Relaxed structures from a DFT study of CCHCHCCO adsorbed on Rh(211)

They can include metastable forms and reference structures, such as a clean host or a free molecule. Learned potentials proposed many of the starting structures, and made any amorphous part.

A slab (C5H2ORh72), relaxed in rev-vdW-DF2 with the first 36 atoms held:
80
Lattice="10.4379 0 0 -2.0876 10.227 0 0 0 25" pbc="T T F"
Rh 9.394 0.852 6
Rh 7.307 2.557 6
Rh 5.219 4.261 6
Rh 3.131 5.966 6
Rh 1.044 7.67 6
Rh -1.044 9.375 6
Rh 3.479 0 6.778
Rh 1.392 1.704 6.778
Rh -0.696 3.409 6.778
Rh 7.654 5.114 6.778
Rh 5.567 6.818 6.778
Rh 3.479 8.523 6.778
Rh 5.915 0.852 7.556
Rh 3.827 2.557 7.556
Rh 1.74 4.261 7.556
Rh -0.348 5.966 7.556
Rh 8.002 7.67 7.556
Rh 5.915 9.375 7.556
Rh 0 0 8.334
Rh 8.35 1.704 8.334
Rh 6.263 3.409 8.334
Rh 4.175 5.114 8.334
Rh 2.088 6.818 8.334
Rh 0 8.523 8.334
Rh 2.436 0.852 9.112
Rh 0.348 2.557 9.112
Rh 8.698 4.261 9.112
Rh 6.611 5.966 9.112
Rh 4.523 7.67 9.112
Rh 2.436 9.375 9.112
Rh 6.959 0 9.89
Rh 4.871 1.704 9.89
Rh 2.783 3.409 9.89
Rh 0.696 5.114 9.89
Rh -1.392 6.818 9.89
Rh 6.959 8.523 9.89
Rh 7.312 2.552 10.639
Rh 5.231 4.243 10.621
Rh 3.114 5.97 10.636
Rh 1.021 7.67 10.641
Rh -1.055 9.375 10.645
Rh 9.388 0.849 10.653
Rh 1.374 1.684 11.405
Rh 9.723 3.393 11.412
Rh 7.63 5.098 11.434
Rh 5.557 6.812 11.408
Rh 3.467 8.504 11.421
Rh 1.371 10.204 11.405
Rh 5.931 0.84 12.166
Rh 3.836 2.538 12.17
Rh 1.733 4.254 12.179
Rh -0.347 5.963 12.199
Rh 7.987 7.669 12.182
Rh 5.896 9.347 12.188
Rh 4.177 5.051 12.893
Rh 10.428 0.003 13.048
Rh 8.353 1.691 13.044
Rh 6.294 3.357 13.009
Rh 2.031 6.842 13.006
Rh -0.043 8.532 13.013
Rh 2.42 0.872 13.707
Rh 0.349 2.568 13.722
Rh 8.712 4.25 13.726
Rh 2.389 9.422 13.792
Rh 6.59 5.897 13.855
Rh 4.427 7.587 13.95
Rh 4.857 1.685 14.418
Rh 2.829 3.429 14.442
Rh 8.993 6.776 14.427
Rh 6.93 8.501 14.427
Rh 4.853 10.187 14.427
Rh 0.769 5.121 14.496
C 4.785 5.721 14.666
C 2.626 7.075 14.959
C 2.072 8.333 15.451
C 3.826 5.035 15.552
C 2.59 5.817 15.715
H 4.209 4.451 16.402
O 1.6 8.67 16.509
H 2.108 5.825 16.703

A slab (C5H2ORh72), relaxed in rev-vdW-DF2 with the first 36 atoms held:
80
Lattice="10.4379 0 0 -2.0876 10.227 0 0 0 25" pbc="T T F"
Rh 9.394 0.852 6
Rh 7.307 2.557 6
Rh 5.219 4.261 6
Rh 3.131 5.966 6
Rh 1.044 7.67 6
Rh -1.044 9.375 6
Rh 3.479 0 6.778
Rh 1.392 1.704 6.778
Rh -0.696 3.409 6.778
Rh 7.654 5.114 6.778
Rh 5.567 6.818 6.778
Rh 3.479 8.523 6.778
Rh 5.915 0.852 7.556
Rh 3.827 2.557 7.556
Rh 1.74 4.261 7.556
Rh -0.348 5.966 7.556
Rh 8.002 7.67 7.556
Rh 5.915 9.375 7.556
Rh 0 0 8.334
Rh 8.35 1.704 8.334
Rh 6.263 3.409 8.334
Rh 4.175 5.114 8.334
Rh 2.088 6.818 8.334
Rh 0 8.523 8.334
Rh 2.436 0.852 9.112
Rh 0.348 2.557 9.112
Rh 8.698 4.261 9.112
Rh 6.611 5.966 9.112
Rh 4.523 7.67 9.112
Rh 2.436 9.375 9.112
Rh 6.959 0 9.89
Rh 4.871 1.704 9.89
Rh 2.783 3.409 9.89
Rh 0.696 5.114 9.89
Rh -1.392 6.818 9.89
Rh 6.959 8.523 9.89
Rh 7.294 2.548 10.633
Rh 5.22 4.269 10.631
Rh 3.12 5.959 10.649
Rh 9.388 0.838 10.652
Rh 1.026 7.654 10.663
Rh -1.056 9.36 10.669
Rh 1.378 1.682 11.401
Rh 9.728 3.372 11.417
Rh 7.641 5.09 11.402
Rh 5.549 6.797 11.402
Rh 3.453 8.495 11.4
Rh 1.368 10.196 11.395
Rh 5.904 0.851 12.161
Rh 3.841 2.596 12.155
Rh 1.708 4.228 12.191
Rh -0.358 5.965 12.18
Rh 7.987 7.652 12.188
Rh 5.914 9.347 12.158
Rh 8.344 1.707 13.006
Rh 6.265 3.409 13.013
Rh 4.172 5.122 13.028
Rh 2.077 6.822 13.039
Rh 0.001 0.013 13.185
Rh -0.025 8.497 13.21
Rh 2.577 0.911 13.729
Rh 8.679 4.273 13.696
Rh 6.566 5.916 13.693
Rh 4.509 7.652 13.702
Rh 2.443 9.346 13.686
Rh 0.33 2.601 13.961
Rh 4.906 1.676 14.414
Rh 2.811 3.454 14.419
Rh 0.674 5.125 14.427
Rh 4.842 10.215 14.424
Rh 8.994 6.669 14.478
Rh 6.829 8.506 14.511
C 8.882 0.538 14.603
C -0.994 9.206 14.849
C 1.217 0.376 15.007
C 9.523 1.45 15.544
O -1.641 8.392 15.657
C 0.485 1.374 15.77
H 8.895 2.073 16.191
H 0.953 1.871 16.623

A slab (C5H2ORh72), relaxed in rev-vdW-DF2 with the first 36 atoms held:
80
Lattice="10.4379 0 0 -2.0876 10.227 0 0 0 25" pbc="T T F"
Rh 9.394 0.852 6
Rh 7.307 2.557 6
Rh 5.219 4.261 6
Rh 3.131 5.966 6
Rh 1.044 7.67 6
Rh -1.044 9.375 6
Rh 3.479 0 6.778
Rh 1.392 1.704 6.778
Rh -0.696 3.409 6.778
Rh 7.654 5.114 6.778
Rh 5.567 6.818 6.778
Rh 3.479 8.523 6.778
Rh 5.915 0.852 7.556
Rh 3.827 2.557 7.556
Rh 1.74 4.261 7.556
Rh -0.348 5.966 7.556
Rh 8.002 7.67 7.556
Rh 5.915 9.375 7.556
Rh 0 0 8.334
Rh 8.35 1.704 8.334
Rh 6.263 3.409 8.334
Rh 4.175 5.114 8.334
Rh 2.088 6.818 8.334
Rh 0 8.523 8.334
Rh 2.436 0.852 9.112
Rh 0.348 2.557 9.112
Rh 8.698 4.261 9.112
Rh 6.611 5.966 9.112
Rh 4.523 7.67 9.112
Rh 2.436 9.375 9.112
Rh 6.959 0 9.89
Rh 4.871 1.704 9.89
Rh 2.783 3.409 9.89
Rh 0.696 5.114 9.89
Rh -1.392 6.818 9.89
Rh 6.959 8.523 9.89
Rh 9.38 0.843 10.643
Rh 7.305 2.554 10.633
Rh 5.209 4.24 10.648
Rh 3.133 5.939 10.62
Rh 1.028 7.662 10.646
Rh -1.061 9.36 10.658
Rh 1.364 1.675 11.409
Rh 9.727 3.385 11.401
Rh 7.636 5.094 11.402
Rh 5.545 6.793 11.402
Rh 3.463 8.504 11.396
Rh 1.369 10.194 11.423
Rh 5.918 0.855 12.166
Rh 3.828 2.557 12.178
Rh 1.726 4.272 12.185
Rh -0.363 5.955 12.182
Rh 7.998 7.674 12.177
Rh 5.913 9.376 12.173
Rh 8.351 1.689 13.014
Rh 6.265 3.396 13.022
Rh 4.174 5.117 13.012
Rh 2.113 6.781 12.994
Rh -0.004 0.024 13.114
Rh -0.01 8.551 13.244
Rh 2.447 0.937 13.723
Rh 0.341 2.59 13.717
Rh 8.683 4.208 13.693
Rh 6.576 5.93 13.697
Rh 4.535 7.645 13.71
Rh 2.467 9.362 13.832
Rh 4.854 1.674 14.413
Rh 2.765 3.415 14.418
Rh 6.907 8.491 14.42
Rh 4.845 10.195 14.413
Rh 0.669 5.148 14.485
Rh 8.905 6.659 14.498
C 1.428 7.803 14.505
C -0.966 8.596 15.064
C -1.948 9.67 15.213
C 0.894 7.171 15.692
C -0.404 7.706 16.045
O 10.367 0.213 16.145
H 1.564 6.772 16.464
H -0.808 7.624 17.059

A slab (C5H2ORh72), relaxed in rev-vdW-DF2 with the first 36 atoms held:
80
Lattice="10.4379 0 0 -2.0876 10.227 0 0 0 25" pbc="T T F"
Rh 9.394 0.852 6
Rh 7.307 2.557 6
Rh 5.219 4.261 6
Rh 3.131 5.966 6
Rh 1.044 7.67 6
Rh -1.044 9.375 6
Rh 3.479 0 6.778
Rh 1.392 1.704 6.778
Rh -0.696 3.409 6.778
Rh 7.654 5.114 6.778
Rh 5.567 6.818 6.778
Rh 3.479 8.523 6.778
Rh 5.915 0.852 7.556
Rh 3.827 2.557 7.556
Rh 1.74 4.261 7.556
Rh -0.348 5.966 7.556
Rh 8.002 7.67 7.556
Rh 5.915 9.375 7.556
Rh 0 0 8.334
Rh 8.35 1.704 8.334
Rh 6.263 3.409 8.334
Rh 4.175 5.114 8.334
Rh 2.088 6.818 8.334
Rh 0 8.523 8.334
Rh 2.436 0.852 9.112
Rh 0.348 2.557 9.112
Rh 8.698 4.261 9.112
Rh 6.611 5.966 9.112
Rh 4.523 7.67 9.112
Rh 2.436 9.375 9.112
Rh 6.959 0 9.89
Rh 4.871 1.704 9.89
Rh 2.783 3.409 9.89
Rh 0.696 5.114 9.89
Rh -1.392 6.818 9.89
Rh 6.959 8.523 9.89
Rh 9.4 0.857 10.633
Rh 7.301 2.542 10.636
Rh 5.215 4.253 10.643
Rh -1.053 9.364 10.647
Rh 3.12 5.947 10.663
Rh 1.026 7.651 10.655
Rh 1.373 1.684 11.405
Rh 9.721 3.391 11.402
Rh 7.624 5.095 11.427
Rh 5.552 6.804 11.398
Rh 3.45 8.492 11.39
Rh 1.369 10.197 11.396
Rh 3.813 2.55 12.148
Rh 5.916 0.839 12.164
Rh 1.728 4.246 12.195
Rh -0.35 5.959 12.184
Rh 7.976 7.628 12.198
Rh 5.945 9.393 12.156
Rh 8.345 1.708 13.018
Rh 6.274 3.407 13.014
Rh -0.003 8.522 13.037
Rh -2.087 10.224 13.025
Rh 4.186 5.124 13.14
Rh 2.058 6.795 13.16
Rh 2.418 0.821 13.695
Rh 0.317 2.53 13.702
Rh 8.723 4.255 13.711
Rh 4.533 7.777 13.707
Rh 2.402 9.379 13.686
Rh 6.618 5.956 13.979
Rh 4.864 1.671 14.421
Rh 2.787 3.288 14.444
Rh 9.044 6.797 14.429
Rh 6.97 8.552 14.419
Rh 4.836 10.224 14.408
Rh 0.61 5.015 14.514
C 4.965 3.703 14.586
C 4.106 6.274 14.918
C 2.685 6.305 15.016
C 5.696 4.536 15.538
C 5.243 5.864 15.739
O 1.896 5.989 15.948
H 6.432 4.082 16.209
H 5.549 6.453 16.608

A slab (C5H2ORh72), relaxed in rev-vdW-DF2 with the first 36 atoms held:
80
Lattice="10.4379 0 0 -2.0876 10.227 0 0 0 25" pbc="T T F"
Rh 9.394 0.852 6
Rh 7.307 2.557 6
Rh 5.219 4.261 6
Rh 3.131 5.966 6
Rh 1.044 7.67 6
Rh -1.044 9.375 6
Rh 3.479 0 6.778
Rh 1.392 1.704 6.778
Rh -0.696 3.409 6.778
Rh 7.654 5.114 6.778
Rh 5.567 6.818 6.778
Rh 3.479 8.523 6.778
Rh 5.915 0.852 7.556
Rh 3.827 2.557 7.556
Rh 1.74 4.261 7.556
Rh -0.348 5.966 7.556
Rh 8.002 7.67 7.556
Rh 5.915 9.375 7.556
Rh 0 0 8.334
Rh 8.35 1.704 8.334
Rh 6.263 3.409 8.334
Rh 4.175 5.114 8.334
Rh 2.088 6.818 8.334
Rh 0 8.523 8.334
Rh 2.436 0.852 9.112
Rh 0.348 2.557 9.112
Rh 8.698 4.261 9.112
Rh 6.611 5.966 9.112
Rh 4.523 7.67 9.112
Rh 2.436 9.375 9.112
Rh 6.959 0 9.89
Rh 4.871 1.704 9.89
Rh 2.783 3.409 9.89
Rh 0.696 5.114 9.89
Rh -1.392 6.818 9.89
Rh 6.959 8.523 9.89
Rh 9.39 0.843 10.647
Rh 7.3 2.551 10.649
Rh 5.209 4.243 10.649
Rh 3.133 5.948 10.63
Rh 1.021 7.671 10.638
Rh -1.059 9.356 10.651
Rh 1.377 1.686 11.402
Rh 9.719 3.387 11.398
Rh 7.63 5.096 11.415
Rh 5.534 6.805 11.421
Rh 3.474 8.515 11.395
Rh 1.367 10.186 11.429
Rh 5.933 0.846 12.177
Rh 3.829 2.548 12.175
Rh 1.728 4.259 12.183
Rh -0.351 5.954 12.173
Rh 7.976 7.676 12.182
Rh 5.91 9.364 12.2
Rh 2.051 6.784 12.913
Rh 0.012 0.024 13
Rh 8.354 1.686 13.037
Rh 6.264 3.408 13.029
Rh 4.181 5.082 13.016
Rh -0.028 8.563 13.154
Rh 2.427 0.897 13.721
Rh 0.345 2.588 13.711
Rh 8.714 4.197 13.707
Rh 6.544 5.964 13.703
Rh 4.464 7.623 13.834
Rh 2.422 9.4 13.793
Rh 6.967 0.006 14.437
Rh 4.848 1.683 14.418
Rh 2.771 3.393 14.419
Rh 8.913 6.641 14.428
Rh 0.748 5.18 14.505
Rh 7.041 8.549 14.498
C 2.603 7.608 14.633
C -0.397 8.217 15.116
C 1.776 6.925 15.617
C -1.698 8.679 15.651
C 0.421 7.323 15.905
H 2.301 6.382 16.414
O 8.397 9.018 16.77
H 0.042 7.055 16.898
